Relaxed structures from a DFT study of the aqueous cleavage of the Zr-O bond of Zr(OH)2F-OZr(OH)3 (a cluster model of ZrO2) by acid hydrolysis with H3O⁺; 3 further explicit waters, hydrolysis

They can include metastable forms and fragments. Learned potentials proposed many of the starting structures.

The reactants' complex (1 F, 14 H, 10 O and 2 Zr atoms, charge +1, singlet), relaxed in B3LYP-D4 in a continuum of water:
27
pbc="F F F"
O -3.232 1.029 1.126
Zr -1.458 0.406 0.54
O -1.728 -1.578 0.235
O -0.425 0.208 2.268
O 0.329 0.463 -0.652
Zr 2.148 -0.73 -0.734
O 3.358 0.838 -0.829
O 1.984 -0.507 1.545
F 3.476 -2.128 -0.204
O 2.039 -1.098 -2.682
O -0.994 2.69 0.487
O 0.671 -2.445 -0.343
O -2.317 0.856 -1.582
H -3.884 1.722 0.963
H -2.476 -2.008 -0.202
H -0.53 0.719 3.083
H 3.756 1.443 -0.188
H 2.307 -1.24 2.092
H 1.088 -0.235 1.921
H -0.067 2.98 0.498
H -1.899 0.45 -2.359
H -1.471 3.271 1.1
H 1.577 -1.755 -3.22
H -0.284 -2.201 -0.131
H 0.931 -3.125 0.298
H -3.276 0.795 -1.721
H 0.377 1.179 -1.306

The products' complex (1 F, 14 H, 10 O and 2 Zr atoms, charge +1, singlet), relaxed in B3LYP-D4 in a continuum of water:
27
pbc="F F F"
O -1.205 2.227 3.308
Zr -0.78 1.347 1.588
O -0.83 3.545 0.813
O 1.178 1.318 1.063
O -0.797 -0.604 2.13
Zr 0.689 -2.072 -1.642
O 1.592 -1.477 -3.315
O 1.875 -0.825 -0.211
F -0.752 -3.164 -2.473
O -0.453 -0.14 -1.867
O -0.706 -2.238 0.122
O 1.916 -3.525 -1.131
O -1.921 1.044 -0.05
H -1.832 2.927 3.538
H -0.606 3.734 -0.113
H 2.527 -1.27 0.352
H 1.329 -0.803 -3.957
H 1.678 2.125 0.868
H 1.611 0.035 0.258
H -0.419 4.248 1.343
H -0.091 0.555 -2.436
H -1.616 -2.535 -0.031
H -1.048 0.308 -1.187
H -0.725 -1.622 0.927
H 2.586 -3.798 -0.494
H -2.59 1.651 -0.399
H -0.607 -0.992 2.996
